Relaxed structures from a DFT study of these cases:
- tetrakis(dimethylamido)hafnium adsorbed on a full inhibitor layer of bis(dimethylamino)dimethylsilane (bound by SiMe2(NMe2)2 → SiC4H12N* + C2H6N*; 1.3 per nm²) on bare C54-TiSi2(001)
- the reaction Hf(NMe2)4 → C8H23HfN4* + H* (by C-H scission; Hf(NMe2)4 = tetrakis(dimethylamido)hafnium) at a full inhibitor layer of bis(dimethylamino)dimethylsilane (bound by SiMe2(NMe2)2 → SiC4H12N* + C2H6N*; 1.3 per nm²) on bare C54-TiSi2(001)
- the reaction Hf(NMe2)4 → Hf(NMe2)3* + NMe2* (Hf(NMe2)4 = tetrakis(dimethylamido)hafnium) at a full inhibitor layer of bis(dimethylamino)dimethylsilane (bound by SiMe2(NMe2)2 → SiC4H12N* + C2H6N*; 1.3 per nm²) on bare C54-TiSi2(001)
- the reaction [C4H12NSi]* + Hf(NMe2)4 → NMe2* + [C4H12NSi]Hf(NMe2)3* (Hf(NMe2)4 = tetrakis(dimethylamido)hafnium) at a full inhibitor layer of bis(dimethylamino)dimethylsilane (bound by SiMe2(NMe2)2 → SiC4H12N* + C2H6N*; 1.3 per nm²) on bare C54-TiSi2(001)
- tetrakis(dimethylamido)hafnium adsorbed on a full inhibitor layer of bis(dimethylamino)dimethylsilane (bound by SiMe2(NMe2)2 → SiC4H12N* + C2H6N*; 1.3 per nm²), less one molecule per cell, on bare C54-TiSi2(001)
- the reaction Hf(NMe2)4 → Hf(NMe2)3* + NMe2* (Hf(NMe2)4 = tetrakis(dimethylamido)hafnium) at a full inhibitor layer of bis(dimethylamino)dimethylsilane (bound by SiMe2(NMe2)2 → SiC4H12N* + C2H6N*; 1.3 per nm²), less one molecule per cell, on bare C54-TiSi2(001)

They can include metastable forms and reference structures, such as a clean host or a free molecule. Learned potentials proposed many of the starting structures, and made any amorphous part.

A slab (C20H60HfN8Si66Ti32), relaxed in r2SCAN+rVV10 with the first 48 atoms held:
187
Lattice="12.5473 0 0 -1.763 12.492 0 0 0 30" pbc="T T F"
Si 4.962 0.254 6
Ti 2.242 0.781 6
Si 12.07 1.307 6
Si 9.447 1.816 6
Ti 6.727 2.342 6
Si 4.008 2.869 6
Si 1.384 3.377 6
Ti 11.212 3.904 6
Si 8.493 4.43 6
Si 5.869 4.939 6
Ti 3.15 5.465 6
Si 0.43 5.992 6
Si 10.354 6.5 6
Ti 7.634 7.027 6
Si 4.915 7.553 6
Si 2.292 8.062 6
Ti -0.428 8.588 6
Si 9.4 9.115 6
Si 6.776 9.623 6
Ti 4.057 10.15 6
Si 1.338 10.676 6
Si -1.286 11.184 6
Ti 8.542 11.711 6
Si 5.822 12.238 6
Ti 0 0 8.127
Si 9.828 0.527 8.127
Si 7.204 1.035 8.127
Ti 4.485 1.562 8.127
Si 1.765 2.088 8.127
Si 11.689 2.596 8.127
Ti 8.97 3.123 8.127
Si 6.25 3.65 8.127
Si 3.627 4.158 8.127
Ti 0.907 4.684 8.127
Si 10.735 5.211 8.127
Si 8.112 5.719 8.127
Ti 5.392 6.246 8.127
Si 2.673 6.773 8.127
Si 0.049 7.281 8.127
Ti 9.877 7.808 8.127
Si 7.158 8.334 8.127
Si 4.534 8.842 8.127
Ti 1.815 9.369 8.127
Si -0.905 9.896 8.127
Si 9.019 10.404 8.127
Ti 6.299 10.931 8.127
Si 3.58 11.457 8.127
Si 0.956 11.965 8.127
Si 8.064 2.067 10.231
Si 10.799 8.857 10.237
Ti 4.518 12.485 10.224
Si 3.553 0.514 10.251
Si 0.947 1.013 10.332
Ti 10.768 1.54 10.32
Si 5.405 2.592 10.324
Ti 2.705 3.115 10.312
Si -0.002 3.604 10.273
Si 9.864 4.183 10.281
Ti 7.179 4.694 10.318
Si 4.489 5.201 10.309
Si 1.835 5.717 10.253
Ti -0.874 6.243 10.292
Si 8.95 6.79 10.325
Si 6.286 7.342 10.274
Ti 3.584 7.818 10.33
Si 0.867 8.374 10.288
Ti 8.1 9.372 10.257
Si 5.362 9.898 10.322
Si 2.772 10.401 10.284
Ti 0.03 10.926 10.257
Si 9.861 11.445 10.265
Si 7.241 11.934 10.273
Si 3.231 1.665 12.344
Si 10.231 2.965 12.326
Si 7.648 3.184 12.307
Si -0.409 4.798 12.331
Si 6.706 6.193 12.335
Si 11.168 7.697 12.311
Ti 8.496 0.762 12.362
Si 5.826 1.226 12.378
Si 2.138 4.548 12.361
Si 4.108 6.42 12.385
Ti 1.286 7.007 12.357
Si 8.566 8.11 12.432
Si 0.534 9.674 12.444
Ti 10.331 10.133 12.386
Si 7.642 10.708 12.4
Si 4.972 11.244 12.377
Ti 2.294 11.724 12.406
Si -0.468 12.154 12.416
Si 11.166 0.162 12.49
Ti 0.423 2.331 12.546
Si 3.048 9.083 12.516
Ti 4.963 3.87 12.644
Ti 9.412 5.471 12.619
Ti 5.855 8.645 12.586
N 5.046 3.609 14.603
N 9.402 5.546 14.581
Si 11.399 0.824 14.729
N 0.147 2.125 14.808
H 7.645 4.402 14.814
Si 3.693 9.02 14.768
H 6.574 2.172 14.862
H 3.445 4.942 14.921
H 11.146 6.695 14.852
N 5.524 8.891 14.85
H 11.304 3.724 15.011
H 3.537 11.543 14.997
H 1.744 0.751 15.095
H 5.587 6.777 15.069
H 5.855 10.975 15.075
H 9.377 2.283 15.152
H 2.171 2.451 15.303
H 0.443 4.151 15.328
H -1.413 11.387 15.344
C 5.764 2.647 15.414
C 8.393 4.923 15.413
C 10.286 6.327 15.415
H 7.11 7.618 15.378
H 7.255 9.949 15.416
H 2.04 10.683 15.432
C 1.395 1.705 15.486
C -0.314 3.372 15.458
C 4.165 4.349 15.485
C 6.027 7.668 15.514
C 6.17 10.036 15.527
C 3.134 10.661 15.507
H 9.125 0.59 15.591
C 9.847 1.417 15.617
H 3.181 6.71 15.625
H 9.43 11.075 15.69
C 10.217 11.836 15.731
H 5.087 1.852 15.77
H 9.768 7.202 15.843
C 2.952 7.733 15.91
H 1.865 7.857 15.891
H 7.864 5.667 16.028
H -0.027 9.425 15.974
H 3.598 3.67 16.141
H 8.843 4.203 16.114
H 4.732 5.017 16.154
H 6.194 3.129 16.306
H 10.664 5.733 16.264
H 12.082 3.212 16.534
H 1.238 1.617 16.569
H 5.805 7.682 16.59
H 5.921 10.045 16.596
H 3.387 10.742 16.568
H 10.029 1.648 16.672
H -0.385 7.858 16.723
H 10.375 12.092 16.783
H 3.278 7.889 16.945
C -0.392 8.936 16.893
H 11.108 9.253 17.022
H 1.609 4.848 17.245
H 0.818 11.279 17.519
N 0.415 9.263 18.045
H 2.901 5.707 18.085
H 11.812 5.05 18.159
C 1.939 5.208 18.23
C 0.405 10.68 18.344
H -0.614 11.049 18.542
H 4.956 9.16 18.563
N 0.973 6.106 18.823
H 3.577 10.257 18.751
H 2.112 4.319 18.859
C -0.288 5.444 19.083
H 1.005 10.893 19.238
C 4.157 9.479 19.252
Hf 1.316 8.033 19.386
H 11.539 6.138 19.527
N 3.307 8.38 19.633
H 4.831 6.903 19.709
H -0.172 4.597 19.778
H 4.65 9.936 20.123
H 11.052 8.765 20.209
C 4.034 7.339 20.333
H 3.364 6.519 20.617
N 0.343 8.376 21.147
C -1.069 8.687 21.213
H 4.504 7.714 21.254
H -1.251 9.645 21.726
H 10.912 7.917 21.76
H 2.005 8.09 22.399
C 0.938 8.318 22.464
H 0.837 9.275 22.999
H 0.467 7.546 23.092

A slab (C20H60HfN8Si66Ti32), relaxed in r2SCAN+rVV10 with the first 48 atoms held:
187
Lattice="12.5473 0 0 -1.763 12.492 0 0 0 30" pbc="T T F"
Si 4.962 0.254 6
Ti 2.242 0.781 6
Si 12.07 1.307 6
Si 9.447 1.816 6
Ti 6.727 2.342 6
Si 4.008 2.869 6
Si 1.384 3.377 6
Ti 11.212 3.904 6
Si 8.493 4.43 6
Si 5.869 4.939 6
Ti 3.15 5.465 6
Si 0.43 5.992 6
Si 10.354 6.5 6
Ti 7.634 7.027 6
Si 4.915 7.553 6
Si 2.292 8.062 6
Ti -0.428 8.588 6
Si 9.4 9.115 6
Si 6.776 9.623 6
Ti 4.057 10.15 6
Si 1.338 10.676 6
Si -1.286 11.184 6
Ti 8.542 11.711 6
Si 5.822 12.238 6
Ti 0 0 8.127
Si 9.828 0.527 8.127
Si 7.204 1.035 8.127
Ti 4.485 1.562 8.127
Si 1.765 2.088 8.127
Si 11.689 2.596 8.127
Ti 8.97 3.123 8.127
Si 6.25 3.65 8.127
Si 3.627 4.158 8.127
Ti 0.907 4.684 8.127
Si 10.735 5.211 8.127
Si 8.112 5.719 8.127
Ti 5.392 6.246 8.127
Si 2.673 6.773 8.127
Si 0.049 7.281 8.127
Ti 9.877 7.808 8.127
Si 7.158 8.334 8.127
Si 4.534 8.842 8.127
Ti 1.815 9.369 8.127
Si -0.905 9.896 8.127
Si 9.019 10.404 8.127
Ti 6.299 10.931 8.127
Si 3.58 11.457 8.127
Si 0.956 11.965 8.127
Si 3.552 0.517 10.249
Si 8.065 2.063 10.235
Si 10.801 8.853 10.241
Ti 4.517 12.483 10.221
Si 0.943 1.019 10.328
Ti 10.766 1.542 10.322
Si 5.408 2.591 10.322
Ti 2.706 3.113 10.307
Si -0.005 3.609 10.275
Si 9.865 4.186 10.283
Ti 7.181 4.692 10.32
Si 4.494 5.193 10.304
Si 1.835 5.715 10.253
Ti -0.874 6.244 10.287
Si 8.948 6.796 10.334
Si 6.287 7.342 10.273
Ti 3.584 7.818 10.336
Si 0.866 8.371 10.283
Ti 8.1 9.373 10.252
Si 5.362 9.899 10.322
Si 2.772 10.405 10.279
Ti 0.03 10.926 10.261
Si 9.862 11.445 10.263
Si 7.243 11.928 10.279
Si 3.222 1.665 12.342
Si 10.23 2.969 12.329
Si 7.647 3.18 12.313
Si -0.416 4.81 12.339
Si 6.715 6.196 12.336
Si 11.16 7.682 12.318
Ti 8.499 0.755 12.366
Si 5.825 1.219 12.376
Si 2.136 4.54 12.358
Si 4.12 6.405 12.374
Ti 1.3 7.009 12.356
Si 0.539 9.645 12.43
Ti 10.343 10.134 12.389
Si 7.656 10.681 12.41
Si 4.961 11.244 12.376
Ti 2.282 11.723 12.398
Si -0.481 12.178 12.406
Si 11.172 0.16 12.488
Si 8.548 8.146 12.451
Si 3.061 9.12 12.506
Ti 0.428 2.333 12.552
Ti 4.962 3.861 12.642
Ti 9.419 5.475 12.63
Ti 5.849 8.645 12.585
N 5.015 3.601 14.603
N 9.379 5.548 14.593
Si 11.394 0.829 14.726
N 0.17 2.103 14.814
H 7.67 4.329 14.806
Si 3.681 9.027 14.762
H 6.496 2.12 14.874
H 3.467 4.993 14.887
H 11.091 6.738 14.9
N 5.507 8.871 14.854
H 11.385 3.749 15.035
H 1.724 0.676 15.081
H 9.408 2.34 15.144
H 5.541 6.757 15.065
H 5.872 10.949 15.086
H 3.585 11.546 15.067
H 2.207 2.358 15.302
C 5.705 2.629 15.424
H 0.536 4.102 15.388
C 8.375 4.899 15.412
C 10.224 6.357 15.443
H 7.076 7.575 15.374
H 7.255 9.899 15.421
H 2.053 10.713 15.419
H -1.46 11.368 15.37
C 1.407 1.637 15.482
C -0.254 3.351 15.487
C 4.142 4.368 15.47
H 3.091 6.71 15.55
C 5.993 7.64 15.512
C 6.172 10.004 15.534
C 3.143 10.66 15.533
H 9.102 0.648 15.555
C 9.846 1.454 15.602
H 9.372 11.083 15.676
C 10.169 11.831 15.736
H 5.005 1.86 15.795
C 2.868 7.732 15.845
H 1.787 7.887 15.752
H 9.676 7.224 15.85
H 7.793 5.631 15.993
H 3.525 3.711 16.103
H 8.839 4.219 16.144
H -0.077 9.361 16.064
H 4.716 5.008 16.16
H 6.155 3.108 16.308
H 10.587 5.775 16.307
H 1.252 1.543 16.565
H -0.429 3.17 16.555
H 5.774 7.654 16.588
H 5.925 10.013 16.603
H 3.354 10.692 16.606
H 10.021 1.663 16.663
H 10.307 12.081 16.792
H -0.463 7.862 16.927
H 3.121 7.859 16.904
C -0.445 8.951 17.02
H 11.06 9.291 17.128
H 0.817 11.295 17.396
H -0.088 5.355 17.513
H 1.49 6.152 17.557
N 0.374 9.357 18.141
C 0.784 5.557 18.152
H 4.592 9.163 18.281
C 0.405 10.797 18.288
H 1.275 4.592 18.357
H 4.594 6.673 18.516
H -0.603 11.21 18.451
H 1.019 11.09 19.146
C 4.039 9.201 19.235
H 3.411 10.098 19.211
N 0.414 6.248 19.37
N 3.241 8.015 19.447
C 4.054 6.818 19.466
Hf 1.202 8.105 19.535
H 11.123 5.243 19.648
H 3.435 5.934 19.635
H 4.784 9.34 20.033
C -0.493 5.476 20.187
H 4.812 6.856 20.263
H -0.047 4.518 20.492
H -1.234 9.192 20.671
H -0.754 6.029 21.091
N 0.736 8.891 21.346
C -0.62 9.36 21.561
H -0.648 10.437 21.783
H 2.594 8.775 22.301
H -1.103 8.839 22.402
C 1.58 9.127 22.496
H 1.631 10.197 22.749
H 1.205 8.603 23.388

A slab (C20H60HfN8Si66Ti32), relaxed in r2SCAN+rVV10 with the first 48 atoms held:
187
Lattice="12.5473 0 0 -1.763 12.492 0 0 0 30" pbc="T T F"
Si 4.962 0.254 6
Ti 2.242 0.781 6
Si 12.07 1.307 6
Si 9.447 1.816 6
Ti 6.727 2.342 6
Si 4.008 2.869 6
Si 1.384 3.377 6
Ti 11.212 3.904 6
Si 8.493 4.43 6
Si 5.869 4.939 6
Ti 3.15 5.465 6
Si 0.43 5.992 6
Si 10.354 6.5 6
Ti 7.634 7.027 6
Si 4.915 7.553 6
Si 2.292 8.062 6
Ti -0.428 8.588 6
Si 9.4 9.115 6
Si 6.776 9.623 6
Ti 4.057 10.15 6
Si 1.338 10.676 6
Si -1.286 11.184 6
Ti 8.542 11.711 6
Si 5.822 12.238 6
Ti 0 0 8.127
Si 9.828 0.527 8.127
Si 7.204 1.035 8.127
Ti 4.485 1.562 8.127
Si 1.765 2.088 8.127
Si 11.689 2.596 8.127
Ti 8.97 3.123 8.127
Si 6.25 3.65 8.127
Si 3.627 4.158 8.127
Ti 0.907 4.684 8.127
Si 10.735 5.211 8.127
Si 8.112 5.719 8.127
Ti 5.392 6.246 8.127
Si 2.673 6.773 8.127
Si 0.049 7.281 8.127
Ti 9.877 7.808 8.127
Si 7.158 8.334 8.127
Si 4.534 8.842 8.127
Ti 1.815 9.369 8.127
Si -0.905 9.896 8.127
Si 9.019 10.404 8.127
Ti 6.299 10.931 8.127
Si 3.58 11.457 8.127
Si 0.956 11.965 8.127
Si 10.787 8.873 10.234
Ti 8.092 9.387 10.23
Ti 0.046 10.914 10.223
Ti 4.524 12.483 10.216
Si 3.554 0.531 10.259
Si 0.935 1.021 10.316
Ti 10.745 1.548 10.331
Si 8.051 2.109 10.254
Si 5.391 2.616 10.255
Si -0.001 3.576 10.281
Si 9.884 4.168 10.307
Si 4.489 5.229 10.288
Si 1.824 5.702 10.256
Ti -0.864 6.228 10.317
Si 8.953 6.785 10.317
Si 6.301 7.353 10.255
Ti 3.58 7.829 10.336
Si 0.863 8.372 10.277
Si 5.364 9.875 10.296
Si 2.776 10.391 10.28
Si 9.871 11.449 10.269
Si 7.239 11.938 10.257
Ti 2.701 3.129 10.382
Ti 7.176 4.68 10.393
Si 5.86 1.363 12.246
Ti 8.473 0.777 12.316
Si -0.341 4.708 12.34
Si 6.638 6.22 12.304
Ti 1.249 6.992 12.323
Si 11.149 7.725 12.298
Si 5.037 11.197 12.318
Si -0.398 12.154 12.328
Si 11.091 0.16 12.448
Si 3.274 1.662 12.377
Si 10.173 2.961 12.391
Si 3.992 6.368 12.375
Si 8.552 8.128 12.362
Si 0.544 9.686 12.431
Ti 10.348 10.156 12.409
Si 7.643 10.714 12.382
Ti 2.346 11.711 12.382
Ti 5.025 3.912 12.475
Ti 0.467 2.207 12.584
Si 7.606 3.24 12.632
Si 2.167 4.535 12.565
Ti 9.489 5.564 12.619
Ti 5.871 8.678 12.556
Si 2.959 9.04 12.572
N 6.599 3.558 14.226
N 2.177 4.388 14.4
H 3.971 3.32 14.527
H 6.25 1.488 14.621
H 7.118 5.589 14.554
N 9.686 5.888 14.582
H 3.363 11.859 14.6
Si 11.555 0.353 14.712
H 0.461 5.548 14.76
H 1.998 6.474 14.765
H 9.196 7.925 14.842
N 5.446 9.081 14.841
Si 3.625 9.302 14.793
H -1.491 10.626 14.784
N 0.439 1.469 14.928
H 10.194 3.882 14.918
H 0.113 12.395 14.909
C 3.438 4.159 15.004
C 1.518 5.509 15.04
H 5.923 11.132 15.023
C 6.467 2.418 15.149
C 6.847 4.697 15.113
H 4.076 5.057 15.064
H 5.284 6.993 15.126
H 9.356 10.491 15.32
C 3.131 11.058 15.318
H 2.493 1.481 15.417
H 11.924 3.22 15.43
C 10.169 4.836 15.444
C 9.575 7.071 15.404
H 6.904 7.659 15.37
H 7.233 10.02 15.441
C 10.25 11.12 15.35
C 1.636 0.802 15.474
C 5.84 7.839 15.529
C 6.154 10.185 15.51
H 2.052 11.039 15.505
H 9.326 0.226 15.721
H 9.837 1.913 15.712
H 7.39 2.279 15.729
H 5.954 4.899 15.711
C 0.141 2.577 15.847
H 7.664 4.477 15.808
H 11.179 5.062 15.823
H 10.554 7.357 15.829
C 10.178 0.893 15.888
H 5.653 2.612 15.861
H 1.045 3.172 15.985
H 3.317 3.812 16.12
H 1.59 5.435 16.134
H 9.534 4.715 16.341
H 8.902 6.89 16.263
H 3.234 7.296 16.337
C 2.96 8.349 16.293
H 1.868 8.41 16.295
H 3.617 11.361 16.252
H 10.594 11.144 16.39
H 1.477 0.539 16.529
H 5.656 7.908 16.61
H 5.876 10.242 16.574
H -0.192 2.207 16.827
H 10.466 0.798 16.941
H 3.318 8.834 17.21
H 3.476 0.068 17.57
H 4.651 1.37 17.662
H 6.314 5.742 17.709
H 7.228 3.504 18.128
H -0.018 4.987 18.108
H 4.627 6.076 18.085
C 3.922 0.8 18.256
C 5.524 5.556 18.447
Hf 3.334 3.611 18.458
H 0.617 3.407 18.556
N 5.272 4.133 18.605
H 1.404 7.016 18.57
N 2.917 1.68 18.829
H 1.347 0.265 18.868
C 6.48 3.407 18.927
C 0.602 4.464 18.85
N 1.95 5.005 18.903
H 4.48 0.249 19.028
H 6.268 2.345 19.067
C 1.95 6.397 19.294
H 5.827 6.029 19.392
H 2.967 6.783 19.364
C 1.889 0.952 19.534
H 0.097 4.531 19.824
H 6.935 3.783 19.854
H 1.165 1.639 19.977
H 2.316 0.348 20.347
H 1.471 6.531 20.274

A slab (C20H60HfN8Si66Ti32), relaxed in r2SCAN+rVV10 with the first 48 atoms held:
187
Lattice="12.5473 0 0 -1.763 12.492 0 0 0 30" pbc="T T F"
Si 4.962 0.254 6
Ti 2.242 0.781 6
Si 12.07 1.307 6
Si 9.447 1.816 6
Ti 6.727 2.342 6
Si 4.008 2.869 6
Si 1.384 3.377 6
Ti 11.212 3.904 6
Si 8.493 4.43 6
Si 5.869 4.939 6
Ti 3.15 5.465 6
Si 0.43 5.992 6
Si 10.354 6.5 6
Ti 7.634 7.027 6
Si 4.915 7.553 6
Si 2.292 8.062 6
Ti -0.428 8.588 6
Si 9.4 9.115 6
Si 6.776 9.623 6
Ti 4.057 10.15 6
Si 1.338 10.676 6
Si -1.286 11.184 6
Ti 8.542 11.711 6
Si 5.822 12.238 6
Ti 0 0 8.127
Si 9.828 0.527 8.127
Si 7.204 1.035 8.127
Ti 4.485 1.562 8.127
Si 1.765 2.088 8.127
Si 11.689 2.596 8.127
Ti 8.97 3.123 8.127
Si 6.25 3.65 8.127
Si 3.627 4.158 8.127
Ti 0.907 4.684 8.127
Si 10.735 5.211 8.127
Si 8.112 5.719 8.127
Ti 5.392 6.246 8.127
Si 2.673 6.773 8.127
Si 0.049 7.281 8.127
Ti 9.877 7.808 8.127
Si 7.158 8.334 8.127
Si 4.534 8.842 8.127
Ti 1.815 9.369 8.127
Si -0.905 9.896 8.127
Si 9.019 10.404 8.127
Ti 6.299 10.931 8.127
Si 3.58 11.457 8.127
Si 0.956 11.965 8.127
Si 10.786 8.874 10.234
Ti 8.092 9.387 10.23
Ti 0.046 10.913 10.223
Ti 4.524 12.482 10.214
Si 3.555 0.53 10.26
Si 0.936 1.021 10.315
Ti 10.745 1.548 10.331
Si 8.051 2.108 10.255
Si 5.393 2.613 10.256
Si -0.001 3.575 10.28
Si 9.883 4.167 10.308
Si 4.489 5.229 10.289
Si 1.824 5.701 10.256
Ti -0.865 6.228 10.316
Si 8.953 6.786 10.317
Si 6.302 7.354 10.255
Ti 3.581 7.828 10.335
Si 0.864 8.372 10.277
Si 5.364 9.876 10.297
Si 2.777 10.391 10.28
Si 9.871 11.448 10.268
Si 7.24 11.937 10.258
Ti 2.703 3.128 10.382
Ti 7.176 4.68 10.394
Si 5.865 1.356 12.248
Ti 8.475 0.776 12.319
Si -0.345 4.709 12.337
Si 6.634 6.22 12.306
Ti 1.248 6.99 12.323
Si 11.15 7.727 12.297
Si 5.035 11.204 12.321
Si -0.4 12.157 12.325
Si 11.091 0.16 12.446
Si 3.281 1.663 12.378
Si 10.175 2.96 12.393
Si 3.989 6.368 12.377
Si 8.551 8.129 12.362
Si 0.545 9.683 12.429
Ti 10.349 10.157 12.41
Si 7.643 10.71 12.382
Ti 2.348 11.71 12.383
Ti 5.025 3.909 12.475
Ti 0.468 2.207 12.584
Si 7.608 3.24 12.632
Si 2.164 4.533 12.562
Ti 9.49 5.564 12.619
Ti 5.872 8.679 12.558
Si 2.962 9.037 12.567
N 6.6 3.557 14.226
N 2.165 4.377 14.395
H 3.959 3.31 14.527
H 6.246 1.487 14.621
H 7.128 5.586 14.556
N 9.693 5.892 14.58
H 3.361 11.86 14.597
Si 11.552 0.347 14.709
H 0.447 5.536 14.749
H 1.984 6.461 14.772
H 9.226 7.936 14.833
N 5.449 9.081 14.841
Si 3.628 9.302 14.787
H -1.494 10.617 14.768
N 0.436 1.462 14.926
H 10.174 3.88 14.928
H 0.108 12.386 14.911
C 3.423 4.145 15.007
C 1.501 5.494 15.037
H 5.927 11.132 15.021
C 6.461 2.417 15.148
C 6.844 4.697 15.113
H 4.061 5.044 15.072
H 5.287 6.993 15.125
H 9.354 10.481 15.306
C 3.129 11.056 15.313
C 10.248 11.109 15.337
H 2.489 1.472 15.419
H 11.921 3.215 15.425
C 10.164 4.838 15.447
C 9.599 7.081 15.397
H 6.907 7.659 15.374
C 1.632 0.795 15.475
C 5.841 7.839 15.53
H 7.232 10.018 15.453
C 6.154 10.186 15.513
H 2.049 11.034 15.495
H 9.331 0.208 15.735
H 9.83 1.899 15.716
H 7.381 2.278 15.734
H 5.945 4.907 15.699
C 0.135 2.569 15.846
H 7.651 4.472 15.82
H 11.178 5.053 15.822
H 10.584 7.358 15.815
C 10.179 0.881 15.893
H 5.643 2.613 15.855
H 1.038 3.162 15.992
H 3.297 3.792 16.116
H 1.563 5.413 16.132
H 3.61 11.36 16.249
H 9.53 4.731 16.346
H 8.93 6.912 16.26
H 3.228 7.289 16.312
C 2.958 8.343 16.278
H 1.865 8.406 16.28
H 10.595 11.128 16.376
H 1.471 0.533 16.531
H 5.654 7.907 16.611
H 5.867 10.247 16.574
H -0.206 2.197 16.821
H 10.475 0.793 16.945
H 3.316 8.818 17.2
H 3.482 0.048 17.558
H 4.617 1.385 17.667
H 6.201 5.726 17.721
H -0.158 4.8 18.116
H 4.504 6.043 18.06
H 7.138 3.513 18.193
C 3.908 0.781 18.254
H 1.191 6.894 18.422
Hf 3.246 3.563 18.471
C 5.402 5.548 18.452
N 5.169 4.126 18.641
H 0.533 3.273 18.662
N 2.879 1.621 18.845
H 1.36 0.152 18.871
C 0.489 4.347 18.881
N 1.82 4.932 18.872
H 4.487 0.234 19.013
C 6.384 3.422 18.988
H 6.185 2.362 19.149
C 1.775 6.345 19.173
H 2.777 6.774 19.197
H 5.682 6.05 19.389
C 1.879 0.851 19.544
H 6.827 3.823 19.91
H -0.001 4.466 19.857
H 1.133 1.506 19.998
H 1.308 6.525 20.152
H 2.328 0.252 20.349

A slab (C20H60HfN8Si66Ti32, net moment 1 μB), relaxed in r2SCAN+rVV10 with the first 48 atoms held:
187
Lattice="12.5473 0 0 -1.763 12.492 0 0 0 30" pbc="T T F"
Si 4.962 0.254 6
Ti 2.242 0.781 6
Si 12.07 1.307 6
Si 9.447 1.816 6
Ti 6.727 2.342 6
Si 4.008 2.869 6
Si 1.384 3.377 6
Ti 11.212 3.904 6
Si 8.493 4.43 6
Si 5.869 4.939 6
Ti 3.15 5.465 6
Si 0.43 5.992 6
Si 10.354 6.5 6
Ti 7.634 7.027 6
Si 4.915 7.553 6
Si 2.292 8.062 6
Ti -0.428 8.588 6
Si 9.4 9.115 6
Si 6.776 9.623 6
Ti 4.057 10.15 6
Si 1.338 10.676 6
Si -1.286 11.184 6
Ti 8.542 11.711 6
Si 5.822 12.238 6
Ti 0 0 8.127
Si 9.828 0.527 8.127
Si 7.204 1.035 8.127
Ti 4.485 1.562 8.127
Si 1.765 2.088 8.127
Si 11.689 2.596 8.127
Ti 8.97 3.123 8.127
Si 6.25 3.65 8.127
Si 3.627 4.158 8.127
Ti 0.907 4.684 8.127
Si 10.735 5.211 8.127
Si 8.112 5.719 8.127
Ti 5.392 6.246 8.127
Si 2.673 6.773 8.127
Si 0.049 7.281 8.127
Ti 9.877 7.808 8.127
Si 7.158 8.334 8.127
Si 4.534 8.842 8.127
Ti 1.815 9.369 8.127
Si -0.905 9.896 8.127
Si 9.019 10.404 8.127
Ti 6.299 10.931 8.127
Si 3.58 11.457 8.127
Si 0.956 11.965 8.127
Si 3.568 0.511 10.242
Si 10.784 8.875 10.236
Ti 8.09 9.387 10.231
Ti 0.042 10.914 10.222
Ti 4.523 12.484 10.219
Si 0.934 1.024 10.32
Ti 10.743 1.551 10.333
Si 8.048 2.111 10.256
Si 5.392 2.614 10.261
Si -0.007 3.581 10.286
Si 9.884 4.17 10.306
Si 4.496 5.221 10.29
Si 1.817 5.711 10.251
Ti -0.866 6.23 10.314
Si 8.947 6.786 10.317
Si 6.303 7.35 10.259
Ti 3.58 7.831 10.325
Si 0.861 8.375 10.274
Si 5.363 9.877 10.298
Si 2.776 10.39 10.279
Si 9.868 11.448 10.271
Si 7.239 11.938 10.258
Ti 2.702 3.125 10.376
Ti 7.176 4.681 10.395
Ti 8.476 0.78 12.318
Si 5.854 1.364 12.254
Si 3.232 1.616 12.332
Si -0.347 4.726 12.346
Si 6.62 6.21 12.313
Ti 1.244 6.995 12.317
Si 11.145 7.725 12.301
Si 5.042 11.202 12.323
Si -0.416 12.151 12.328
Si 11.105 0.169 12.449
Si 10.171 2.965 12.391
Si 3.973 6.381 12.353
Si 8.545 8.126 12.363
Si 0.543 9.68 12.424
Ti 10.346 10.156 12.416
Si 7.639 10.715 12.382
Ti 2.349 11.705 12.38
Ti 5.013 3.912 12.5
Si 2.151 4.527 12.531
Ti 0.486 2.218 12.607
Si 7.606 3.248 12.639
Ti 9.484 5.564 12.62
Ti 5.86 8.674 12.559
Si 2.959 9.03 12.562
N 6.625 3.554 14.239
N 2.197 4.238 14.332
H 3.931 3.062 14.384
H 6.284 1.481 14.626
H 7.125 5.589 14.574
N 9.686 5.883 14.577
H 3.349 11.848 14.598
Si 11.553 0.33 14.718
H 4.194 4.827 14.734
H 0.539 5.428 14.849
H 2.096 6.301 14.827
H 9.162 7.91 14.842
N 5.431 9.06 14.84
Si 3.612 9.288 14.787
H 11.035 10.589 14.765
H 10.229 3.885 14.909
C 3.506 3.964 14.858
H 0.109 12.36 14.902
N 0.435 1.434 14.957
H 5.909 11.11 15.031
C 6.863 4.693 15.13
C 1.604 5.339 15.075
H 5.258 6.971 15.126
C 6.491 2.41 15.158
H 9.335 10.461 15.306
C 3.115 11.042 15.311
C 10.232 11.085 15.335
H 2.49 1.438 15.437
C 10.198 4.839 15.434
C 9.559 7.063 15.401
H 6.879 7.632 15.383
H 7.221 9.996 15.437
C 1.636 0.757 15.484
H 11.932 3.184 15.505
C 5.813 7.815 15.533
C 6.143 10.161 15.513
H 2.036 11.021 15.495
H 9.294 0.22 15.652
H 9.836 1.896 15.702
H 7.412 2.276 15.742
H 5.968 4.884 15.732
H 7.681 4.477 15.825
H 11.211 5.081 15.794
H 10.535 7.365 15.82
C 10.152 0.865 15.866
C 0.142 2.522 15.905
H 5.673 2.597 15.866
H 3.482 3.745 15.945
H 1.051 3.098 16.071
H 1.726 5.193 16.157
H 1.829 8.359 16.227
H 3.597 11.342 16.248
H 9.58 4.71 16.34
H 8.895 6.87 16.263
H 3.218 7.276 16.317
C 2.922 8.323 16.261
H 10.582 11.098 16.373
H 1.485 0.475 16.535
H 5.62 7.884 16.611
H 5.871 10.211 16.577
H 10.399 0.74 16.926
H -0.199 2.127 16.872
H 3.237 8.814 17.19
H 3.525 0.067 17.6
H 4.75 1.306 17.84
H 6.298 5.753 17.779
H 7.194 3.478 18.118
H -0.034 4.749 18.053
H 1.297 6.846 18.329
C 3.975 0.724 18.357
H 4.681 6.141 18.361
C 5.594 5.586 18.606
H 0.583 3.26 18.764
Hf 3.378 3.58 18.831
N 5.312 4.174 18.783
H 1.363 0.246 18.857
C 0.535 4.345 18.905
N 2.988 1.599 18.96
C 6.525 3.413 18.989
N 1.867 4.919 18.977
H 4.473 0.085 19.102
H 6.301 2.359 19.165
C 1.807 6.351 19.167
H 2.807 6.78 19.248
H 6.031 6.036 19.509
C 1.919 0.856 19.586
H -0.046 4.541 19.818
H 7.084 3.781 19.86
H 1.21 1.529 20.073
H 1.258 6.609 20.085
H 2.303 0.172 20.355
